Relaxed structures: amorphous SiO2/HfO2 with an oxide layer of 75% Te and 25% Mo

Each slab has the added oxide between SiO2 below and HfO2 above. Learned potentials melted, quenched and relaxed it. DFT then relaxed only its middle, for up to 12 steps.

A slab (Hf24Mo2O114Si24Te6), relaxed in r2SCAN:
170
Lattice="10.5 0 0 0 10.5 0 0 0 30" pbc="T T F"
O 2.104 0.169 5.224
O 1.002 2.716 5.161
O 2.278 7.878 5.183
O 9.487 4.816 5.279
O 1.642 5.239 5.29
O 3.65 2.209 5.427
O 10.461 9.365 5.486
Si 0.465 4.179 5.704
Si 2.14 1.703 5.776
Si 1.547 9.244 5.765
O 7.857 9.764 5.832
O 6.905 5.936 5.927
O 4.192 6.049 5.869
Si 2.596 6.413 5.888
O 9.032 7.354 5.869
O 5.622 3.816 6.026
Si 8.516 5.862 6.14
O 6.033 1.217 6.198
Si 9.152 8.893 6.298
Si 4.952 2.414 6.374
Si 5.515 5.344 6.541
Si 6.982 0.121 6.9
O 0.287 3.91 7.294
O 2.01 1.713 7.412
O 2.138 6.531 7.443
O 1.738 9.137 7.369
O 8.753 5.523 7.704
O 6.092 9.52 7.73
O 8.085 0.843 7.884
O 4.447 2.524 7.925
O 9.304 9.105 7.933
O 5.449 5.414 8.177
O 3.814 0.083 8.292
Si 2.284 7.912 8.265
Si 9.769 4.477 8.394
Si 3.244 1.565 8.454
O 3.886 8.082 8.514
Si 4.805 9.402 8.701
Si 8.945 10.355 8.921
O 9.057 3.245 9.148
O 0.087 5.365 9.439
O 1.47 7.811 9.637
Si 5.535 4.999 9.739
O 10.275 0.303 9.82
O 2.756 2.15 9.861
O 6.771 3.985 9.928
O 7.891 10.017 10.119
O 4.083 4.425 10.231
O 5.144 9.515 10.276
Si 8.165 3.418 10.515
O 5.925 6.256 10.722
Si 2.944 3.457 10.828
Si 0.161 5.024 11.002
O 7.83 1.987 11.134
O 1.522 4.158 11.171
Si 1.297 7.679 11.231
Si 0.131 0.052 11.431
O 9.243 4.31 11.432
Si 7.828 0.422 11.48
O 0.325 6.468 11.718
O 0.688 9.071 11.73
O 2.753 7.393 11.846
Si 5.076 9.81 11.859
O 1.254 1.063 12.046
O 3.767 0.192 12.193
O 3.364 2.767 12.23
O 6.483 0.013 12.277
O 9.233 0.17 12.263
O 6.697 4.161 12.647
Te 6.475 5.932 12.591
Si 2.734 1.334 12.672
O 4.923 8.469 12.752
O 4.617 5.926 13.113
Si 3.799 7.332 13.056
O 2.676 1.471 14.303
O 2.967 7.46 14.45
Te 4.089 2.431 15.293
O 5.348 7.671 15.479
O 4.976 0.701 15.714
O 3.564 4.478 15.777
O 7.474 5.882 15.801
Mo 3.602 7.419 16.226
O 7.652 0.505 16.659
O 2.972 2.292 16.828
O 3.114 8.919 16.786
Te 6.705 7.256 16.899
Mo 6.073 0.635 17.231
Te 2.35 4.301 17.23
O 2.448 6.337 17.161
Te 0.911 0.612 17.342
Te 8.32 4.598 17.265
O 4.966 6.551 17.518
O 10.431 2.187 17.622
O 9.839 5.637 17.599
O 5.63 2.387 17.651
O 10.29 9.683 17.684
O 5.488 9.523 17.787
O 7.218 5.795 18.279
O 3.426 4.26 18.829
O 8.6 3.838 19.165
O 1.171 0.706 19.301
O 6.343 0.738 19.402
O 8.947 7.767 19.426
O 3.802 0.66 19.47
O 0.954 7.688 19.52
O 3.721 7.794 19.521
O 9.097 0.694 19.617
O 0.763 4.246 19.555
Hf 10.185 6.101 19.629
O 6.216 7.76 19.578
Hf 4.968 2.389 19.681
O 5.842 4.209 19.728
Hf 4.974 6.082 19.651
Hf 10.077 2.463 19.761
Hf 4.907 9.432 19.847
Hf 10.102 9.387 19.775
Hf 2.396 0.719 20.997
Hf 7.624 0.705 21.03
O 3.415 2.602 21.028
Hf 2.198 4.244 20.983
Hf 7.446 4.197 20.977
O 3.451 5.84 21.022
O 8.712 5.835 21.023
Hf 2.327 7.707 20.992
Hf 7.604 7.67 21.004
O 8.672 2.544 21.279
O 8.682 9.417 21.299
O 3.435 9.483 21.332
O 0.904 2.382 21.393
O 6.14 2.353 21.411
O 0.928 5.989 21.446
O 6.186 6.016 21.439
O 0.925 9.537 21.382
O 6.171 9.528 21.451
O 2.06 0.721 23.109
O 7.307 0.717 23.097
O 2.063 4.219 23.116
O 7.31 4.224 23.099
O 2.06 7.714 23.109
O 7.309 7.716 23.104
O 4.78 0.71 23.297
O 10.036 0.72 23.299
O 4.786 4.213 23.306
O 10.037 4.216 23.303
O 4.784 7.71 23.303
O 10.035 7.717 23.297
Hf 0.654 2.468 23.597
Hf 5.897 2.461 23.581
Hf 0.654 5.967 23.594
Hf 5.903 5.962 23.591
Hf 0.652 9.467 23.588
Hf 5.898 9.462 23.586
Hf 3.316 0.709 24.694
Hf 8.563 0.716 24.683
Hf 3.319 4.21 24.699
Hf 8.564 4.216 24.686
Hf 3.316 7.708 24.694
Hf 8.567 7.716 24.686
O 7.272 2.469 25.048
O 2.024 2.461 25.072
O 4.468 2.456 25.116
O 9.712 2.465 25.118
O 2.024 5.968 25.071
O 4.468 5.958 25.121
O 7.274 5.968 25.065
O 9.713 5.968 25.112
O 2.025 9.466 25.06
O 4.467 9.459 25.119
O 7.272 9.472 25.055
O 9.713 9.466 25.111

A slab (Hf24Mo2O114Si24Te6), relaxed in r2SCAN:
170
Lattice="10.5 0 0 0 10.5 0 0 0 30" pbc="T T F"
O 3.56 4.599 5.075
O 1.228 3.155 5.278
O 6.222 5.467 5.329
O 5.62 2.829 5.401
O 1.014 5.761 5.428
O 0.452 0.403 5.672
Si 5.069 4.354 5.721
Si 2.032 4.522 5.727
O 8.871 6.285 5.743
O 6.392 0.08 5.786
O 6.923 8.059 5.85
O 0.21 8.219 5.933
Si 7.275 6.494 6.084
Si 0.953 1.858 6.239
Si 10.4 6.647 6.229
Si 6.131 1.59 6.353
Si 10.399 9.663 6.605
Si 7.186 9.444 6.665
O 2.431 1.623 6.848
O 8.786 9.761 6.775
O 7.603 1.926 6.912
O 10.278 2.245 7.293
O 4.848 4.446 7.328
O 2.263 4.556 7.339
O 5.017 1.381 7.506
O 8.531 4.134 7.668
O 7.056 6.276 7.675
Si 8.781 2.547 7.8
O 0.083 6.417 7.839
Si 3.51 1.493 8.04
O 0.661 9.747 8.051
O 6.623 9.384 8.2
Si 3.548 4.322 8.297
Si 7.683 5.137 8.606
O 3.064 0.186 8.85
O 3.448 2.837 8.945
O 8.621 2.091 9.328
Si 1.562 10.262 9.301
Si 10.324 6.042 9.385
O 6.57 4.416 9.507
O 3.631 5.37 9.5
O 8.757 5.747 9.62
Si 6.564 9.363 9.822
O 0.639 4.732 9.926
O 0.824 1.048 9.975
O 7.044 0.305 10.438
O 0.083 7.235 10.439
O 7.458 8.103 10.363
O 5.073 9.06 10.406
O 1.816 9.171 10.451
Si 8.01 1.58 10.732
Si 6.549 4.292 11.128
Si 3.806 5.287 11.114
Si 0.367 1.333 11.514
O 7.27 2.861 11.46
Si 0.944 4.426 11.51
O 4.063 6.806 11.545
O 9.259 1.086 11.645
O 4.994 4.273 11.555
O 2.497 4.689 11.81
O 7.149 5.673 11.761
Si 7.39 7.296 11.791
Si 4.661 8.283 11.787
O 0.607 2.895 11.885
Si 10.367 7.116 12.059
Si 1.885 9.309 12.074
O 1.2 0.263 12.428
O 0.112 5.524 12.404
O 8.842 7.513 12.489
O 3.461 9.136 12.495
O 6.105 8.003 12.56
O 0.952 8.131 12.696
Te 4.949 1.644 14.314
O 3.162 1.455 14.451
O 5.73 0.22 15.211
O 9.191 5.984 15.231
O 1.527 6.572 15.351
O 8.667 1.462 15.504
O 9.887 9.568 15.582
Te 7.925 10.033 15.607
O 5.278 2.989 15.743
Te 0.377 5.136 15.688
Te 0.831 0.37 15.786
Te 7.414 6.481 15.873
O 2.139 9.677 16.169
O 7.733 8.176 16.57
O 9.721 3.499 16.862
Mo 8.696 2.159 17.245
Te 1.637 7.559 17.312
O 7.663 0.194 17.372
O 7.101 2.843 17.408
O 7.281 5.591 17.432
O 0.059 0.871 17.485
O 3.942 1.407 17.542
O 0.429 5.754 17.473
Mo 4.935 2.842 17.575
O 3.668 4.044 17.632
O 3.286 6.81 17.676
O 8.878 1.731 19.136
O 5.579 4.215 19.087
O 5.576 1.736 19.238
O 1.281 7.255 19.243
O 2.015 9.717 19.221
O 5.418 9.683 19.282
O 8.957 4.362 19.35
Hf 3.859 5.5 19.352
O 5.533 6.772 19.365
O 8.913 6.892 19.398
O 9.033 9.728 19.431
O 1.973 1.728 19.492
O 1.936 4.704 19.519
Hf 7.207 0.172 19.564
Hf 0.296 0.338 19.619
Hf 3.693 0.364 19.617
Hf 7.285 5.611 19.611
Hf 0.089 5.558 19.718
Hf 5.418 8.193 20.798
Hf 5.54 2.964 20.888
Hf 8.942 2.977 20.873
Hf 2.003 3.135 20.873
O 3.852 4.104 20.949
Hf 8.992 8.247 20.872
Hf 1.959 8.278 20.868
O 7.173 9.291 21.04
O 7.19 4.123 21.109
O 3.583 6.806 21.071
O 0.283 9.379 21.123
O 3.696 9.376 21.078
O 0.042 1.542 21.248
O 7.241 1.509 21.224
O 0.169 4.07 21.172
O 3.829 1.556 21.275
O 7.201 6.805 21.314
O 0.172 6.798 21.366
O 1.94 2.683 22.963
O 5.443 2.686 22.96
O 8.934 2.689 22.964
O 1.956 7.932 22.956
O 5.45 7.935 22.956
O 8.942 7.937 22.962
O 1.945 0.157 23.152
O 5.449 0.16 23.151
O 8.947 0.159 23.154
O 1.949 5.405 23.155
O 5.449 5.407 23.158
O 8.949 5.411 23.165
Hf 0.196 1.273 23.445
Hf 3.697 1.274 23.44
Hf 7.197 1.278 23.443
Hf 0.201 6.52 23.445
Hf 3.7 6.523 23.442
Hf 7.197 6.526 23.448
Hf 1.946 3.937 24.548
Hf 5.445 3.937 24.548
Hf 1.951 9.185 24.541
Hf 5.45 9.188 24.54
Hf 8.948 9.189 24.545
Hf 8.944 3.938 24.552
O 0.19 2.641 24.918
O 3.696 2.643 24.915
O 7.19 2.644 24.921
O 0.206 7.891 24.912
O 3.704 7.894 24.913
O 7.194 7.896 24.92
O 0.201 5.083 24.978
O 3.695 5.086 24.973
O 7.195 5.088 24.977
O 0.198 10.332 24.971
O 3.698 10.336 24.965
O 7.2 10.338 24.968

A slab (Hf24Mo2O114Si24Te6), relaxed in r2SCAN:
170
Lattice="10.5 0 0 0 10.5 0 0 0 30" pbc="T T F"
O 8.038 7.598 5.117
O 9.515 9.741 5.14
O 1.297 8.131 5.203
O 1.614 5.299 5.32
O 1.598 0.231 5.367
O 8.597 4.931 5.503
O 2.584 2.646 5.617
O 6.602 9.758 5.596
Si 8.099 9.102 5.747
Si 0.568 9.525 5.7
Si 1.216 6.733 6.043
O 4.185 0.449 6.078
O 0.085 3.268 6.115
Si 1.607 3.85 6.125
Si 8.619 6.443 6.081
Si 2.69 1.112 6.2
O 10.165 6.702 6.483
Si 9.147 3.828 6.578
O 7.977 2.748 6.744
Si 5.559 10.349 6.736
O 0.426 9.484 7.326
O 2.138 6.81 7.378
O 8.351 9.051 7.359
O 6.371 1.012 7.483
O 7.773 6.522 7.454
O 2.039 4.202 7.643
O 2.243 1.185 7.769
O 9.152 0.88 7.944
Si 7.746 1.691 7.94
O 5.19 9.317 7.968
O 9.245 4.48 8.086
Si 9.56 9.828 8.114
Si 2.451 5.575 8.391
Si 8.066 5.465 8.634
O 4.051 5.562 8.636
O 6.657 4.666 8.713
O 4.329 2.947 8.89
Si 3.204 1.726 9.069
Si 5.13 4.385 9.234
O 7.523 2.295 9.4
Si 4.915 9.594 9.534
O 3.942 0.389 9.625
O 1.518 5.76 9.699
O 9.71 9.612 9.714
O 8.077 6.061 10.128
O 6.334 9.958 10.232
O 2.201 2.192 10.266
O 4.302 8.324 10.352
O 5.568 4.488 10.802
Si 7.966 2.399 10.948
O 9.376 1.524 11.041
Si 9.61 10.398 11.141
Si 7.02 5.356 11.251
Si 1.724 5.701 11.294
O 7.939 3.912 11.467
O 3.235 6.186 11.544
O 5.985 6.667 11.627
Si 4.481 7.235 11.575
Si 6.8 10.44 11.699
O 6.891 1.544 11.811
Si 2.175 2.745 11.783
O 1.483 4.2 11.831
O 8.294 9.825 11.943
O 0.47 10.038 11.952
O 0.526 6.552 12.068
O 3.688 2.901 12.39
O 8.062 6.007 12.654
O 1.37 1.794 12.817
O 5.711 10.035 12.8
O 4.193 7.955 13.006
O 2.991 10.268 13.024
Si 1.417 0.2 13.103
Mo 9.643 6.369 13.315
Si 4.34 9.485 13.436
Mo 4.158 3.469 14.117
O 5.83 3.68 14.255
O 9.437 7.841 14.318
O 10.021 5.088 14.372
O 3.368 4.943 14.516
O 0.846 10.253 14.548
O 4.634 9.566 15.039
O 3.497 2.202 15.247
O 1.304 7.015 15.344
Hf 0.232 8.784 15.693
Te 6.253 8.841 15.945
Te 1.287 5.348 16.279
O 5.674 7.159 16.305
Te 3.251 7.881 17.008
Te 3.425 1.286 17.065
O 9.597 9.373 17.141
O 9.759 2.857 17.203
O 1.642 8.944 17.202
O 2.766 6.057 17.374
O 4.881 2.352 17.547
O 10.489 5.915 17.453
O 5.599 9.652 17.479
Te 8.084 2.174 17.629
O 2.023 2.379 17.64
O 3.765 8.068 18.824
O 9.013 1.174 18.948
O 7.169 3.319 18.924
Hf 0.454 2.519 19.03
Hf 10.404 9.219 19
O 3.858 0.603 19.139
O 1.564 4.323 19.242
O 9.186 7.473 19.162
O 1.01 0.493 19.318
O 6.502 0.63 19.425
O 1.166 7.663 19.39
O 9.62 4.042 19.507
Te 5.316 5.894 19.474
O 6.362 7.704 19.537
Hf 5.218 2.246 19.637
Hf 0.001 5.877 19.612
Hf 5.312 9.472 19.6
O 4.459 4.132 19.671
O 9.093 9.499 20.597
O 3.939 6.24 20.748
Hf 2.48 0.585 20.789
Hf 2.713 4.106 20.835
Hf 8.002 7.697 20.764
Hf 2.531 7.788 20.83
Hf 7.975 0.694 20.867
Hf 8.136 3.946 20.863
O 6.517 5.573 20.944
O 3.828 9.398 21
O 3.764 2.245 21.054
O 1.321 2.455 21.063
O 9.039 5.903 21.113
O 9.088 2.276 21.298
O 6.521 2.451 21.277
O 1.382 5.886 21.279
O 1.298 9.393 21.331
O 6.603 9.431 21.31
O 2.421 0.636 22.928
O 7.671 0.635 22.932
O 2.418 4.136 22.93
O 7.671 4.135 22.934
O 2.421 7.636 22.927
O 7.673 7.634 22.933
O 5.143 0.636 23.125
O 10.392 0.635 23.121
O 5.141 4.134 23.124
O 10.391 4.136 23.125
O 5.145 7.634 23.124
O 10.392 7.636 23.124
Hf 1.007 2.387 23.412
Hf 6.258 2.386 23.417
Hf 1.006 5.887 23.411
Hf 6.258 5.884 23.415
Hf 1.008 9.386 23.409
Hf 6.259 9.385 23.414
Hf 3.671 0.634 24.514
Hf 8.924 0.634 24.515
Hf 3.67 4.133 24.515
Hf 8.921 4.135 24.518
Hf 3.671 7.634 24.511
Hf 8.922 7.635 24.517
O 2.376 2.387 24.886
O 4.818 2.385 24.941
O 7.627 2.387 24.892
O 10.069 2.384 24.938
O 2.375 5.89 24.885
O 4.816 5.883 24.937
O 7.625 5.887 24.891
O 10.068 5.886 24.939
O 2.377 9.389 24.884
O 4.818 9.384 24.937
O 7.627 9.388 24.89
O 10.069 9.386 24.937

A slab (Hf24Mo2O114Si24Te6), relaxed in r2SCAN:
170
Lattice="10.5 0 0 0 10.5 0 0 0 30" pbc="T T F"
O 6.117 7.909 5.132
O 3.55 8.438 5.07
O 8.722 7.001 5.303
O 0.806 8.001 5.265
O 2.307 5.9 5.512
O 5.354 0.035 5.73
Si 2.321 7.546 5.693
O 6.654 5.325 5.773
Si 4.986 8.916 5.757
Si 7.18 6.887 5.863
O 6.625 2.439 6.134
Si 10.06 7.42 6.169
O 7.717 10.283 6.598
Si 6.469 0.862 6.654
O 0.992 3.598 6.706
Si 6.401 3.985 6.715
Si 1.484 5.181 6.76
O 0.138 6.085 6.93
O 9.618 8.591 7.221
O 4.889 4.062 7.285
O 7.299 7.582 7.348
O 2.421 7.739 7.307
O 4.834 8.659 7.363
Si 8.091 9.01 7.586
O 7.447 4.266 7.915
Si 1.266 2.675 8.04
O 2.571 5.163 7.986
O 0.709 1.144 8.153
O 2.889 2.609 8.231
Si 3.432 8.661 8.158
O 2.777 10.134 8.15
O 6.251 1.048 8.279
Si 3.678 4.028 8.352
Si 1.587 0.151 9.106
O 7.712 9.45 9.079
O 0.887 3.34 9.451
Si 7.646 4.245 9.531
O 0.581 9.446 9.509
Si 6.801 0.201 9.588
O 8.865 3.223 9.611
O 3.387 8.012 9.625
O 4.17 4.537 9.783
O 8.098 5.628 10.304
O 2.225 0.822 10.449
O 6.442 3.61 10.421
O 5.487 10.231 10.403
Si 10.191 3.291 10.499
O 7.809 0.929 10.617
O 9.966 7.389 10.884
Si 4.958 3.855 11
Si 0.23 8.814 10.957
O 10.371 4.72 11.216
Si 3.048 7.829 11.189
O 4.138 2.517 11.331
Si 9.341 5.962 11.324
O 10.046 2.017 11.484
O 2.774 6.276 11.593
Si 8.99 0.806 11.721
Si 3.007 1.431 11.749
O 1.69 8.607 11.661
O 9.796 9.887 11.728
O 4.389 8.341 11.908
Si 5.083 9.79 11.923
O 4.995 4.838 12.312
O 3.909 0.282 12.471
O 1.88 2.088 12.707
O 6.424 9.671 12.802
O 9.048 5.928 12.928
O 8.344 0.955 13.189
Te 3.363 5.425 13.204
O 0.492 4.206 13.927
Si 7.263 10.486 13.957
O 3.853 6.921 14.102
Si 9.892 5.43 14.246
Te 1.242 2.53 14.55
O 6.134 0.919 14.654
O 0.372 6.702 14.651
O 3.098 2.772 14.764
O 8.04 9.522 14.976
O 8.892 5.07 15.417
Te 0.087 8.348 15.61
O 4.51 4.76 15.682
Te 5.578 6.963 15.744
O 5.764 8.903 16.061
Hf 4.985 0.413 16.163
O 3.253 10.024 16.299
O 1.553 3.431 16.466
Mo 3.524 3.62 16.568
O 9.228 7.719 16.741
O 1.338 8.021 16.891
O 4.49 2.206 17.011
O 4.21 7.035 16.971
O 6.945 6.799 17.121
Hf 7.654 9.107 17.064
Te 8.285 1.931 17.203
O 8.979 0.09 17.353
Hf 8.607 5.332 17.422
O 6.433 0.422 17.525
O 9.667 3.281 17.616
O 7.177 3.814 17.552
Hf 3.155 8.605 17.678
O 0.764 0.884 17.906
O 3.052 4.325 18.121
O 0.062 5.555 18.213
Hf 0.994 3.661 18.632
O 2.604 6.915 18.948
O 7.138 8.885 19.034
O 4.491 9.438 18.968
O 7.885 1.846 19.102
O 7.862 5.589 19.276
O 1.959 9.422 19.319
O 2.43 2.06 19.364
Mo 1.113 0.602 19.553
Hf 6.678 3.822 19.56
Hf 6.274 0.225 19.716
Te 0.863 6.805 19.68
O 5.379 2.217 19.771
O 5.29 5.199 19.933
Hf 6.555 7.083 19.916
O 0.117 2.573 20.07
O 1.426 5.087 20.243
O 10.114 0.161 20.39
Hf 3.744 1.947 20.946
Hf 3.528 5.692 20.863
O 4.73 7.461 20.855
Hf 3.54 9.095 20.869
Hf 8.944 1.871 20.999
O 4.868 0.125 21.159
O 7.701 3.483 21.218
O 2.326 0.404 21.324
O 7.529 0.457 21.264
O 2.186 7.352 21.35
O 3.182 3.793 21.368
O 7.484 7.317 21.44
O 3.603 2.06 23.037
O 8.852 2.058 23.035
O 3.604 5.549 23.035
O 8.853 5.554 23.035
O 3.607 9.05 23.031
O 8.859 9.052 23.035
O 1.073 2.053 23.226
O 6.324 2.054 23.229
O 1.075 5.552 23.226
O 6.325 5.552 23.232
O 1.079 9.053 23.234
O 6.33 9.051 23.224
Hf 2.19 0.304 23.516
Hf 7.442 0.304 23.512
Hf 2.194 3.804 23.518
Hf 7.443 3.803 23.518
Hf 2.194 7.301 23.513
Hf 7.445 7.302 23.517
Hf 4.856 2.053 24.622
Hf 10.105 2.053 24.62
Hf 4.856 5.551 24.623
Hf 10.107 5.552 24.621
Hf 4.858 9.05 24.615
Hf 10.106 9.052 24.622
O 0.75 0.304 25.045
O 3.559 0.305 24.987
O 6 0.3 25.037
O 8.807 0.306 24.988
O 0.754 3.8 25.043
O 3.56 3.81 24.996
O 6.004 3.799 25.047
O 8.811 3.81 24.993
O 0.755 7.3 25.043
O 3.563 7.303 24.986
O 6.005 7.304 25.044
O 8.813 7.305 24.992

A slab (Hf24Mo2O114Si24Te6), relaxed in r2SCAN:
170
Lattice="10.5 0 0 0 10.5 0 0 0 30" pbc="T T F"
O 10.174 3.996 5.108
O 0.719 6.55 5.176
O 10.313 9.225 5.268
O 7.575 3.194 5.41
O 9.475 1.37 5.499
O 2.319 4.42 5.486
O 6.128 1.006 5.586
Si 0.816 5 5.74
Si 9.132 2.937 5.816
O 4.923 3.544 5.76
Si 0.765 8.012 5.879
O 2.261 8.677 5.939
O 4.152 6.164 6.028
Si 6.217 2.586 6.087
Si 10.264 0.127 6.153
O 5.412 8.695 6.162
O 3.888 0.28 6.339
Si 3.755 4.588 6.259
O 1.303 0.606 6.369
Si 5.433 10.312 6.48
Si 2.505 10.096 6.742
Si 4.936 7.294 6.905
O 0.504 5.069 7.338
O 9.269 3.171 7.42
O 6.242 6.45 7.352
O 0.287 7.834 7.424
O 9.679 10.195 7.616
O 6.409 2.52 7.712
O 3.454 4.271 7.823
O 8.171 8.088 7.773
O 6.099 10.469 7.963
Si 9.75 4.507 8.205
O 4.032 7.667 8.209
Si 9.619 8.668 8.173
O 8.523 5.543 8.332
Si 7.463 6.754 8.345
O 2.544 9.824 8.334
Si 6.594 1.3 8.773
O 1.877 2.769 9.158
Si 2.838 4.046 9.259
Si 3.342 8.737 9.26
O 7.974 0.826 9.43
O 10.496 1.164 9.454
O 10.107 3.908 9.661
O 2.008 5.357 9.704
O 9.616 9.087 9.752
O 6.985 6.859 9.897
Si 9.339 0.195 10.011
O 5.703 1.801 10.034
Si 0.511 2.587 9.964
O 2.163 7.971 10.088
O 4.405 9.386 10.335
O 3.881 3.668 10.401
O 6.354 4.376 10.52
Si 5.34 3.168 10.826
Si 2.292 6.516 10.776
Si 6.947 5.771 11.125
O 3.818 6.35 11.251
O 9.388 0.383 11.628
O 0.636 2.454 11.577
O 8.362 5.424 11.77
Si 4.888 9.635 11.9
O 1.301 6.312 12.066
O 6.501 9.806 12.201
O 5.279 2.88 12.415
O 6.069 6.361 12.375
O 4.206 0.481 12.477
Si 10 1.659 12.456
Si 4.528 6.783 12.66
O 4.393 8.39 12.784
O 8.822 2.612 12.865
Si 4.628 1.767 13.384
Hf 8.636 4.521 13.511
Te 1.798 5.23 13.594
Te 7.859 9.456 13.608
O 0.358 0.931 13.656
O 3.118 2.268 13.895
O 3.729 6.108 13.865
O 0.108 4.359 14.003
O 8.898 6.382 14.427
Mo 1.85 1.183 14.696
O 5.499 1.539 14.688
O 7.231 3.9 14.723
O 8.074 0.417 14.801
O 1.238 6.643 14.774
O 7.061 8.618 15.052
O 2.488 10.202 15.159
Hf 6.993 2.313 15.806
Te 10.087 6.451 15.846
O 1.36 2.001 16.127
O 9.838 8.273 16.136
O 9.05 2.609 16.298
Hf 8.167 9.399 16.734
Te 3.38 5.633 16.902
O 9.96 0.297 17.035
O 6.101 3.226 17.349
O 4.597 6.936 17.298
O 7.055 0.554 17.382
O 1.685 6.336 17.432
Mo 10.212 2.193 17.577
O 7.039 8.167 17.687
O 0.652 3.691 17.802
Te 0.693 9.779 18.374
O 3.344 4.663 18.547
Te 5.687 0.387 18.808
O 1.059 1.142 18.787
O 9.376 9.212 18.839
O 9.113 2.238 18.951
Hf 5.694 7.593 19.031
O 4.034 2.166 19.108
Hf 1.038 5.256 19.126
O 4.134 8.894 19.134
Hf 5.499 3.646 19.176
O 9.651 5.664 19.169
O 5.274 5.668 19.612
O 6.458 1.755 19.888
O 6.595 9.6 19.887
O 2.052 6.721 20.14
O 1.209 9.48 20.213
O 7.198 4.046 20.282
O 7.264 7.238 20.35
O 1.853 3.972 20.504
Hf 2.919 2.215 20.674
Hf 8.455 5.625 20.722
Hf 8.482 8.946 20.687
Hf 8.296 2.278 20.802
Hf 3.531 5.563 20.755
Hf 3.029 8.937 20.753
O 3.763 0.321 21.172
O 9.085 0.38 21.201
O 4.337 3.651 21.203
O 9.497 3.805 21.31
O 4.318 7.371 21.309
O 9.566 7.367 21.319
O 3.032 2.08 22.892
O 8.283 2.082 22.897
O 3.024 5.566 22.895
O 8.274 5.566 22.897
O 3.031 9.07 22.894
O 8.283 9.07 22.895
O 0.306 2.072 23.087
O 5.557 2.075 23.089
O 0.3 5.568 23.091
O 5.55 5.574 23.096
O 0.307 9.067 23.083
O 5.553 9.071 23.09
Hf 4.442 0.325 23.378
Hf 9.693 0.319 23.377
Hf 4.436 3.823 23.382
Hf 9.683 3.819 23.383
Hf 4.436 7.322 23.382
Hf 9.688 7.317 23.379
Hf 1.774 2.071 24.475
Hf 7.025 2.074 24.479
Hf 1.769 5.567 24.479
Hf 7.02 5.572 24.482
Hf 1.773 9.067 24.474
Hf 7.023 9.071 24.477
O 3.064 0.323 24.843
O 8.316 0.324 24.843
O 3.061 7.319 24.85
O 8.313 7.319 24.848
O 0.626 0.317 24.902
O 5.876 0.323 24.905
O 0.619 3.818 24.909
O 3.06 3.82 24.853
O 5.869 3.823 24.911
O 8.31 3.823 24.858
O 0.622 7.32 24.907
O 5.872 7.326 24.912
